Relaxed structures: amorphous Hf88Al12 oxynitride with 41% N

A learned potential made each cell by melting and quenching, and DFT then relaxed it at 0 K.

A cell of the glass, with its volume free (Al5Hf33N25O36), relaxed in r2SCAN+rVV10:
99
Lattice="10.6988 0 0 0 10.6988 0 0 0 10.6988" pbc="T T T"
O 5.187 5.115 0.194
O 10.354 8.643 0.161
O 0.515 3.527 0.284
O 1.811 0.663 0.514
N 2.547 8.756 0.514
O 9.527 0.631 0.711
Hf 6.431 9.23 0.68
Hf 9.258 4.102 0.829
O 7.789 5.538 0.796
O 7.544 2.967 1.212
Hf 9.076 7.219 1.158
N 2.062 6.08 1.281
Hf 2.112 3.844 1.417
Hf 0.392 10.078 1.422
Hf 3.872 7.286 1.616
Hf 3.39 10.569 1.556
Hf 6.285 4.673 1.844
N 9.973 5.587 2.141
O 7.215 10.432 2.225
Hf 8.36 1.468 2.314
O 7.546 7.935 2.302
O 4.789 9.115 2.392
O 9.599 3.1 2.695
N 10.432 8.285 2.685
O 4.454 1.011 2.773
O 1.897 2.286 2.872
N 5.258 6.201 2.88
O 10.014 0.318 3.043
O 5.529 3.241 3.011
Hf 0.839 6.537 2.99
N 1.897 10.195 3.074
O 3.023 4.467 3.243
Al 9.428 4.623 3.661
O 2.747 7.251 3.712
Hf 8.872 9.29 3.785
Hf 3.762 2.631 3.874
N 7.587 4.925 3.961
Hf 5.741 10.606 3.964
Hf 6.798 6.992 4.086
N 7.475 1.309 4.24
Hf 0.892 1.086 4.29
Hf 3.997 5.721 4.515
O 6.936 9.082 4.649
N 0.189 5.304 4.664
O 8.769 7.385 4.696
Hf 2.417 9.077 4.664
Hf 6.592 3.286 4.854
O 4.956 1.439 5.198
N 10.351 2.358 5.417
N 4.766 4.035 5.438
N 4.233 9.637 5.402
O 9.798 10.092 5.37
O 2.43 2.365 5.487
O 5.235 7.065 5.46
Hf 8.722 1.293 5.928
N 1.661 10.578 5.943
Hf 10.143 6.853 6.005
O 1.251 7.784 5.951
Hf 0.791 3.879 6.083
O 2.64 5.204 6.37
Hf 3.519 0.65 6.48
N 7.506 2.799 6.646
Al 5.182 8.535 6.634
Al 3.872 3.927 7.028
N 10.214 5.287 7.369
Hf 0.144 9.848 7.356
O 6.563 7.791 7.548
N 9.388 8.176 7.524
O 5.822 10.263 7.536
Hf 2.382 6.952 7.565
N 8.906 0.187 7.677
O 3.956 2.266 7.864
O 1.482 3.198 8.029
N 4.058 7.919 8.122
Hf 7.655 9.359 8.255
Hf 7.478 3.583 8.434
O 4.538 4.889 8.389
O 7.235 5.508 8.502
O 1.294 8.356 8.534
O 3.353 0.01 8.574
Hf 8.825 6.707 8.811
N 0.508 0.553 8.854
Hf 5.414 0.829 9.083
Hf 0.331 4.484 9.103
O 1.939 5.85 9.138
Hf 5.584 6.685 9.098
Hf 2.178 1.595 9.364
N 9.202 3.181 9.411
Hf 9.389 1.111 9.473
O 5.99 2.756 9.505
Al 3.757 9.079 9.705
O 7.264 0.063 9.808
Al 4.57 3.847 9.862
N 7.721 8.034 10.02
N 10.109 6.038 10.232
Hf 1.208 7.372 10.409
N 4.797 10.452 10.645
N 3.226 2.982 10.675
N 5.022 7.795 10.687

A cell of the glass, with its volume free (Al4Hf35N26O37), relaxed in r2SCAN+rVV10:
102
Lattice="10.7234 0 0 0 10.7234 0 0 0 10.7234" pbc="T T T"
O 6.181 3.205 0.021
N 8.047 5.768 0.017
N 6.111 0.15 0.144
N 10.29 4.2 0.207
N 6.408 8.026 0.425
N 0.598 0.915 0.508
O 4.227 1.931 0.549
Hf 9.843 6.1 0.793
N 2.342 3.433 0.914
Hf 2.768 6.723 0.896
O 3.125 10.326 0.878
Hf 9.828 2.418 1.158
Hf 7.474 9.721 1.206
N 4.389 5.422 1.42
Hf 2.389 1.449 1.478
Hf 6.041 1.916 1.65
O 4.09 8.088 1.85
O 1.29 8.652 1.773
O 9.139 0.438 1.854
O 7.931 2.791 1.986
O 9.093 8.417 1.981
Hf 5.816 6.843 2.115
N 1.822 5.923 2.504
Hf 10.483 9.804 2.602
N 6.824 0.433 2.832
Hf 3.074 4.374 2.771
O 9.979 6.104 2.911
Hf 3.025 9.349 2.978
O 4.999 2.95 3.077
N 7.364 5.898 3.078
O 6.674 8.567 3.101
O 1.506 0.068 3.223
O 10.341 2.738 3.218
O 2.426 2.334 3.39
Hf 8.347 1.549 3.602
O 4.25 0.025 3.705
Hf 8.456 7.511 3.725
Al 0.956 6.849 3.846
O 4.923 6.259 4.05
O 9.828 0.285 4.193
Hf 9.747 4.543 4.203
O 10.548 8.35 4.233
N 2.452 8.03 4.521
Hf 6.139 10.163 4.52
Hf 0.918 1.527 4.662
O 8.039 3.425 4.737
O 3.214 4.334 4.776
Hf 6.522 5.115 4.776
Hf 4.174 2.242 4.866
N 0.498 5.564 5.204
O 7.941 8.812 5.305
N 7.554 0.807 5.413
O 8.517 5.968 5.379
Hf 4.031 7.094 5.706
O 10.626 3.06 5.759
N 5.616 3.488 5.89
O 5.071 0.784 6.012
N 2.382 2.219 6.048
N 5.219 8.772 5.964
O 0.402 0.04 6.1
Hf 1.357 8.913 6.131
Hf 1.789 4.326 6.229
Hf 9.081 10.429 6.16
O 5.948 6.163 6.469
O 2.715 10.346 6.513
Hf 7.391 2.517 6.577
Al 4.388 10.104 6.92
O 3.353 5.481 7.058
Hf 9.646 5.837 7.145
Hf 6.94 7.999 7.074
O 0.016 7.709 7.239
O 2.723 7.861 7.172
O 9.147 1.341 7.495
Al 10.155 2.896 7.5
Hf 4.94 4.35 7.646
N 8.673 3.993 7.679
O 8.258 9.508 7.739
Hf 2.426 1.259 7.856
N 0.7 4.974 7.999
O 6.444 2.638 8.327
N 8.286 6.909 8.284
N 0.722 2.187 8.61
Hf 1.859 6.768 8.647
N 3.693 2.91 8.696
O 5.789 8.092 8.701
N 4.199 10.647 8.683
N 0.561 9.893 8.773
Hf 9.658 8.417 8.976
O 5.904 5.24 9.197
Hf 10.058 0.68 9.406
Hf 5.257 1.455 9.483
Hf 7.846 3.978 9.726
Al 6.857 6.815 9.731
Hf 1.274 3.864 9.819
N 2.737 5.428 9.905
N 2.967 8.134 9.969
O 8.738 2.116 10.182
N 0.282 7.336 10.206
Hf 4.802 9.168 10.245
O 8.96 9.789 10.325
Hf 1.528 9.399 10.548
Hf 4.179 4.052 10.653

A cell of the glass, with its volume free (Al5Hf33N25O36), relaxed in r2SCAN+rVV10:
99
Lattice="10.7149 0 0 0 10.7149 0 0 0 10.7149" pbc="T T T"
Hf 8.02 0.827 0.022
Hf 1.091 0.556 0.267
O 7.072 2.645 0.307
O 7.969 9.254 0.347
Hf 2.829 3.863 0.357
N 9.833 7.331 0.496
O 9.469 4.441 0.608
Hf 5.279 6.399 0.592
N 7.243 6.141 0.662
N 1.131 2.577 0.798
O 3.047 10.561 0.856
O 9.71 0.546 1.036
Hf 5.324 1.821 1.234
N 5.266 4.174 1.216
Hf 0.926 6.76 1.291
Hf 7.605 4.268 1.667
Hf 8.221 7.739 1.896
O 1.968 8.178 2.245
O 6.888 0.756 2.316
O 0.96 10.631 2.294
O 2.923 3.839 2.449
O 4.485 6.675 2.409
Hf 0.185 3.675 2.507
O 9.015 2.927 2.606
O 3.99 1.373 2.733
Al 9.952 10.62 2.651
Hf 2.828 10.215 2.824
N 0.597 5.635 2.919
O 8.307 5.95 2.914
O 6.507 8.552 2.855
Hf 4.683 4.764 3.182
N 9.088 9.078 3.245
O 6.691 3.879 3.46
Al 2.987 2.499 3.802
Al 5.198 7.757 3.753
O 1.175 2.586 3.875
Al 2.311 7.535 3.9
Hf 7.273 10.243 3.896
N 3.696 8.804 4.034
N 9.554 0.625 4.271
O 2.589 0.541 4.623
Hf 8.532 2.469 4.634
O 9.566 4.287 4.62
O 2.98 6.077 4.613
Hf 7.575 5.447 4.739
N 5.674 6.201 4.684
O 0.784 7.884 4.8
N 4.157 3.558 4.864
Hf 10.65 5.955 4.926
O 6.876 1.26 5.174
Hf 9.883 9.12 5.258
Hf 0.663 1.338 5.478
N 5.99 9.421 5.494
N 8.785 7.047 5.606
Hf 3.998 9.995 5.754
Hf 5.6 2.697 6.04
N 7.369 3.848 6.041
Hf 4.15 5.475 6.087
O 0.881 5.3 6.443
N 9.613 2.07 6.509
O 1.854 2.313 6.648
N 8.366 9.783 6.573
N 0.435 10.263 6.566
Hf 7.276 7.919 6.733
N 4.603 0.993 6.856
O 3.228 8.771 7.057
Hf 6.567 0.161 7.203
O 5.563 6.756 7.17
O 4.592 3.766 7.564
O 3.01 6.152 7.645
Hf 8.513 3.386 7.719
Hf 9.618 0.436 7.844
O 6.749 2.148 8.025
Hf 3.099 2.103 8.117
Hf 1.551 9.392 8.165
O 5.642 9.374 8.271
Hf 1.155 5.677 8.37
O 0.372 7.633 8.506
N 9.941 4.791 8.598
Hf 4.291 7.446 8.557
N 7.959 7.663 8.765
O 7.307 4.641 8.928
N 2.475 0.384 9.034
O 1.82 3.567 9.026
O 7.87 10.491 8.951
N 9.311 2.002 9.345
Hf 5.602 3.699 9.393
N 0.035 10.241 9.437
O 4.605 5.519 9.619
O 2.807 8.502 9.56
Hf 9.599 8.597 9.678
Al 6.791 8.925 9.704
Hf 8.583 5.877 9.804
Hf 10.61 3.41 9.986
Hf 4.098 10.12 9.981
N 4.172 2.397 10.166
N 5.215 8.206 10.39
O 5.858 0.282 10.641
N 1.734 5.546 10.62

A cell of the glass, with its volume free (Al5Hf33N25O36), relaxed in r2SCAN+rVV10:
99
Lattice="10.8321 0 0 0 10.8321 0 0 0 10.8321" pbc="T T T"
Hf 6.16 0.438 0.154
O 4.548 7.799 0.206
O 1.459 4.238 0.469
O 9.97 5.778 0.52
O 10.397 2.396 0.648
O 4.27 10.617 0.633
N 7.218 9.61 0.744
O 2.325 1.696 0.948
N 5.124 2.384 0.95
O 10.119 10.63 0.93
Hf 0.297 8.662 0.954
Hf 3.292 3.643 1.2
N 7.743 1.318 1.393
Hf 10.624 4.14 1.605
N 6.257 5.145 1.609
Hf 8.132 6.064 1.748
O 8.599 4.074 1.901
Hf 0.446 1.189 2.117
O 3.135 5.559 2.107
Hf 3.476 7.737 2.121
Hf 6.902 3.026 2.222
Hf 8.414 10.354 2.185
O 9.607 8.313 2.342
Hf 3.798 0.811 2.412
N 1.501 8.223 2.762
N 3.32 2.99 3.19
O 10.593 5.529 3.2
N 3.96 9.485 3.226
N 0.259 2.9 3.277
N 1.971 0.564 3.359
O 9.88 0.396 3.453
N 7.816 6.725 3.681
O 4.468 6.827 3.705
O 5.246 0.965 3.818
O 7.28 9.85 3.778
Hf 10.745 7.408 3.869
Hf 3.513 4.859 3.997
N 7.454 2.536 4.163
O 5.418 4.287 4.546
Al 7.869 8.371 4.502
Hf 2.181 9.647 4.516
Al 0.001 4.42 4.626
Hf 6.136 6.231 4.638
Hf 9.194 1.73 4.801
Hf 1.815 2.178 4.775
Hf 5.376 9.891 4.755
O 1.764 4.578 4.975
O 9.5 8.547 5.102
Hf 5.709 2.368 5.288
O 1.255 7.928 5.494
N 6.379 8.183 5.612
N 10.585 2.971 5.823
O 10.553 5.97 5.752
N 1.414 0.42 5.923
O 3.603 2.181 5.906
O 3.67 9.775 5.88
O 3.752 5.614 6.112
O 5.741 0.454 6.367
N 8.855 0.646 6.48
O 6.558 5.732 6.669
Hf 1.765 5.981 6.68
Hf 10.102 7.823 6.897
O 6.778 2.8 7.027
Hf 3.296 0.53 7.18
Al 6.807 7.471 7.223
Hf 10.766 0.438 7.408
Al 7.292 4.388 7.71
Hf 7.244 0.765 7.77
Hf 10.535 3.613 7.754
O 0.289 9.336 7.774
N 1.49 4.478 8.046
Hf 4.522 5.73 7.967
N 8.405 7.753 7.989
N 8.969 4.73 8.268
N 2.842 6.869 8.327
O 0.27 6.821 8.362
O 1.67 0.947 8.48
O 5.512 7.472 8.469
O 10.167 1.968 8.771
N 3.35 9.698 8.763
N 4.262 1.532 8.899
N 6.114 4.764 9.028
Hf 1.7 8.514 9.067
O 6.228 9.951 9.142
O 8.86 10.611 9.056
Al 4.778 8.815 9.436
Hf 9.29 6.298 9.522
N 7.173 1.81 9.618
Hf 5.354 2.968 9.734
Hf 2.011 5.491 9.79
Hf 8.001 8.901 9.872
Hf 2.842 0.545 10.094
N 3.885 4.762 10.142
O 9.935 8.285 10.228
Hf 9.074 1.309 10.409
N 7.6 6.868 10.635
Hf 5.707 6.034 10.749
O 1.503 9.881 10.703
O 1.619 7.308 10.816

A cell of the glass, with its volume free (Al4Hf35N26O37), relaxed in r2SCAN+rVV10:
102
Lattice="10.9297 0 0 0 10.9297 0 0 0 10.9297" pbc="T T T"
Hf 8.923 9.98 0.045
Hf 2.792 4.111 0.051
O 7.148 0.444 0.323
N 4.056 10.358 0.407
Hf 0.327 1.205 0.494
N 9.986 2.816 0.532
Hf 0.245 6.861 0.452
O 5.419 8.132 0.674
N 4.512 5.069 0.803
N 1.639 5.493 1.002
Hf 3.282 1.219 1.064
N 9.753 5.438 1.105
Hf 3.588 6.911 1.122
N 1.736 2.721 1.201
N 1.836 8.133 1.441
O 1.645 0.031 1.54
Hf 8.25 2.078 1.589
O 9.858 8.215 1.622
O 9.61 0.314 1.656
O 7.547 9.283 1.707
N 6.612 3.46 1.789
Hf 5.861 10.559 1.784
Hf 0.211 3.986 1.929
N 7.038 6.438 2.037
Al 5.618 5.182 2.32
N 4.467 1.121 2.684
Hf 8.994 6.547 2.713
O 9.563 2.914 3.032
N 7.23 0.826 3.09
N 4.441 6.784 3.064
Hf 9.126 9.685 3.137
Hf 5.76 2.527 3.463
Hf 6.221 7.818 3.468
Hf 1.568 8.173 3.467
O 5.267 9.626 3.523
O 0.114 6.7 3.663
O 4.864 4.328 3.785
O 0.862 4.068 3.944
O 0.039 9.384 3.867
N 8.293 8.033 4.132
O 8.637 5.273 4.207
O 2.305 9.8 4.417
Hf 3.931 0.023 4.48
O 2.297 1.368 4.733
O 7.315 3.132 4.725
O 9.427 0.002 4.82
O 2.46 6.919 4.874
Hf 9.376 3.414 4.991
Hf 4.295 5.926 5.036
Hf 0.63 0.058 5.139
Al 1.526 2.89 5.097
Hf 7.573 0.705 5.175
Hf 0.837 5.741 5.315
N 6.101 6.829 5.368
N 5.45 1.471 5.496
O 10.927 2.088 5.546
Hf 8.114 6.547 5.696
N 10.085 4.931 6.274
O 4.075 10.052 6.295
N 2.016 4.134 6.36
N 8.454 2.035 6.536
O 4.895 4.324 6.478
O 6.942 10.294 6.55
Hf 6.652 3.217 6.658
O 7.33 5.08 7.143
O 8.768 7.926 7.113
Hf 5.137 0.405 7.246
O 3.95 6.658 7.198
N 0.609 10.922 7.183
N 0.902 6.743 7.29
O 3.339 1.488 7.729
Hf 3.442 3.513 7.694
Hf 9.876 1.238 7.764
Hf 0.354 4.58 7.965
Hf 5.721 5.995 8.07
Hf 2.535 7.718 8.132
Hf 7.571 9.207 8.203
Al 2.067 0.328 8.272
O 6.137 2.093 8.29
Hf 10.27 7.454 8.468
O 10.2 2.994 8.676
O 2.916 9.731 8.743
N 6.198 7.817 8.911
N 8.624 0.101 8.998
O 4.691 4.538 9.036
O 5.962 10.531 9.006
O 2.062 4.064 9.075
N 10.357 5.717 9.446
Al 7.101 1.088 9.537
O 0.824 8.104 9.683
O 1.721 0.883 9.919
N 8.674 8.269 9.89
Hf 4.732 9.016 9.897
N 7.176 5.335 10.024
N 3.358 7.471 9.973
O 7.628 2.659 10.337
Hf 9.082 4.317 10.322
O 10.859 10.234 10.611
O 4.224 2.51 10.727
Hf 5.884 3.807 10.699
Hf 7.156 7.152 10.905
Hf 1.908 9.583 10.897

A cell of the glass, with its volume free (Al5Hf33N25O36), relaxed in r2SCAN+rVV10:
99
Lattice="10.7321 0 0 0 10.7321 0 0 0 10.7321" pbc="T T T"
Hf 9.141 6.671 0.359
O 0.806 2.176 0.491
N 9.535 10.557 0.59
Hf 0.513 9.241 0.743
O 6.743 1.077 0.938
O 6.994 9.279 1.037
Al 9.964 1.571 1.146
O 8.669 2.766 1.055
Hf 1.182 4.283 1.148
Al 6.203 5.294 1.273
Hf 2.623 1.436 1.446
Hf 3.294 6.793 1.473
O 6.174 3.521 1.689
N 7.791 5.928 1.912
N 9.826 8.003 1.888
N 1.974 8.401 1.883
O 1.363 0.096 2.182
O 4.069 0.304 2.256
N 4.795 5.657 2.351
N 2.72 3.201 2.468
N 1.705 5.841 2.451
Hf 8.71 9.694 2.487
Hf 5.691 9.874 2.537
Hf 7.406 2.125 2.699
N 4.508 8.279 2.67
O 9.447 1.154 2.828
O 10.645 3.886 2.875
Hf 0.639 7.432 3.213
Hf 2.822 9.566 3.38
O 7.222 0.226 3.54
Hf 4.67 3.737 3.483
Hf 8.931 5.313 3.533
O 7.226 8.516 3.509
Hf 5.894 6.844 3.7
Hf 1.736 4.453 4.116
N 8.29 3.475 4.161
O 9.719 9.338 4.207
N 5.777 2.182 4.366
Hf 10.09 2.48 4.383
N 10.529 6.157 4.603
O 4.81 10.253 4.709
O 2.143 0.384 4.835
N 5.648 5.001 4.78
O 7.795 6.428 4.83
N 1.651 8.455 4.755
Al 6.424 0.496 5.235
N 3.408 3.382 5.209
O 4.89 7.562 5.402
Hf 8.449 8.239 5.373
O 9.821 0.873 5.536
N 0.7 3.369 5.526
Hf 3.688 1.406 5.611
Hf 0.467 10.07 5.585
N 2.55 5.711 5.667
Hf 6.975 3.458 5.795
O 7.05 9.544 6.055
Hf 0.894 6.825 6.229
O 7.477 1.485 6.255
Hf 4.534 5.759 6.349
N 10.128 8.403 6.575
Hf 5.154 9.11 6.685
O 5.225 0.699 6.838
Hf 2.15 3.862 6.933
O 8.722 3.358 7.054
O 6.127 4.626 7.294
Hf 9.124 1.294 7.466
N 0.412 0.064 7.56
N 2.852 1.917 7.615
N 0.716 5.239 7.779
O 8.772 6.075 7.754
O 3.653 9.795 7.905
N 5.589 7.476 7.983
O 3.569 5.018 8.105
O 1.713 7.808 8.051
Hf 10.382 9.085 8.434
Hf 9.718 4.395 8.51
Hf 7.016 5.933 8.513
O 8.66 10.114 8.479
O 10.544 2.448 8.637
Hf 4.542 1.191 8.777
Hf 1.387 1.213 8.929
Al 2.695 8.905 9.007
O 7.792 1.605 9.196
Hf 1.321 6.219 9.447
O 5.786 10.116 9.44
N 5.096 2.956 9.622
Al 4.186 4.589 9.714
O 1.435 9.938 9.743
O 7.917 4.544 9.752
Hf 5.626 8.158 9.901
O 7.579 7.448 9.963
N 10.679 7.78 10.069
O 3.104 1.05 10.211
O 3.595 7.978 10.249
O 5.538 5.748 10.343
Hf 7.714 10.565 10.25
Hf 6.971 2.874 10.476
N 10.531 5.142 10.5
N 2.691 5.19 10.696
